Relaxed surfaces of Y3NiSb2Zr3 (P-62m)

Miller indices refer to the conventional cell with roughly a = 8.0 Å, c = 3.9 Å. A slab's termination, or an adsorbate's site, needn't be the most stable one. Unless it was free, the lattice is the bulk crystal's, which may come from another functional.

A (11-21) slab (4 Ni, 8 Sb, 12 Y and 12 Zr atoms), relaxed in PBEsol with the first 18 atoms held:
36
Lattice="8.7794 0 0 -1.7102 8.6112 0 0 0 25.1725" pbc="T T F"
Zr 3.594 4.378 10.435
Ni 5.283 6.435 10.56
Y 1.405 1.711 11.107
Zr 7.09 0.377 11.318
Zr -1.011 7.028 11.318
Y 6.688 3.85 11.679
Y 2.473 7.31 11.679
Sb 4.39 1.782 11.952
Sb 0.893 4.653 11.952
Zr 5.38 6.554 13.22
Ni 0 0 13.345
Y 3.191 3.887 13.892
Zr 2.485 0.593 14.103
Zr 0.097 2.553 14.103
Y 5.97 0.874 14.464
Y -0.305 6.026 14.464
Sb 6.176 3.958 14.737
Sb 2.68 6.829 14.737
Ni 3.71 4.519 8.03
Zr 2.143 2.611 8.131
Y 6.773 8.25 8.475
Zr 6.194 5.017 8.766
Zr 3.715 7.052 8.766
Sb 8.044 2.648 8.866
Sb 1.03 8.406 8.866
Y 5.106 1.799 8.993
Y 0.77 5.359 8.993
Zr 0 0 15.968
Ni 1.725 2.101 16.129
Zr 4.144 2.555 16.606
Zr 1.699 4.562 16.606
Y 4.94 6.018 16.69
Y 7.718 3.019 17.175
Y 1.458 8.158 17.175
Sb 6.13 0.453 17.592
Sb -0.75 6.101 17.592
